Computed properties of LaGa3 (C2/m)

The starting structure is a guess, made by putting other elements into another crystal's structure, and relaxing or resizing it with learned potentials.

How was it computed?
r2SCAN: meta-GGA DFT (our DFT code), gave the structure
PBEsol: plane-wave DFT (our DFT code), relaxed for itself
PET-OMat-S: machine-learned potential, relaxed for itself

Computing times, on virtual CPUs of a shared AMD EPYC server
Method | k-points | One run
r2SCAN (our DFT code) | 10×10×6 | 2.5 min on 1 CPU
PBEsol (our DFT code) | 10×10×6 | 87 s on 1 CPU
TM (VASP) | 10×10×6 | not given
r2SCAN+SOC (our DFT code) | 10×10×6 | 81 s on 4 CPUs
HSE06 (our DFT code) | 10×10×6 | 96 s on 16 CPUs
HSEsol (our DFT code) | 10×10×6 | 47 s on 16 CPUs
PET-OMat-S | n/a | under 1 s on 1 CPU
One run is the wall time to compute the 8-atom cell from scratch, at fixed geometry with those k-points, plus any analysis of its bands, orbitals and charges, which differs between methods.

The density of states is a broadened average over interpolated bands, and can be 20% or more from the value at the Fermi level itself.

Where are the atoms?
The crystal is monoclinic (C2/m). Its primitive cell in fractional coordinates:
a, b, c = 6.145, 6.145, 7.287 Å; α, β, γ = 105.36°, 105.36°, 40.76°
Ga 0.1851 0.1851 0.8049
Ga 0.8149 0.8149 0.1951
Ga 0.394 0.394 0.3975
Ga 0.606 0.606 0.6025
Ga 0.3992 0.3992 0.0419
Ga 0.6008 0.6008 0.9581
La 0.1082 0.1082 0.2908
La 0.8918 0.8918 0.7092

What does the calculation predict?
Property | r2SCAN | PBEsol | PET-OMat-S
Formation energy (eV/atom) | −0.684 | −0.633 | −0.604
Volume per atom (Å³) | 21.54 | 20.89 | 22.00
Bulk modulus (GPa) | n/a | 75 | 64
Density of states at E_F (states/eV per atom) | 0.21 | 0.24 | n/a
Shear modulus (GPa) | n/a | 51 | 45
Debye temperature from elasticity (K) | n/a | 326 | 309
Highest phonon at Γ (cm⁻¹) | n/a | 241 | 224

It has no band gap in r2SCAN, and the states at the Fermi level are mainly La d and Ga p. It has none in HSE06 or HSEsol either. r2SCAN in the program GPAW has no result, as it didn't converge within the allowed steps. PBEsol in the program GPAW has no result, as it didn't converge within the allowed steps.

What is known of its stability?
At 0 K, PBEsol finds no imaginary vibration at the zone centre.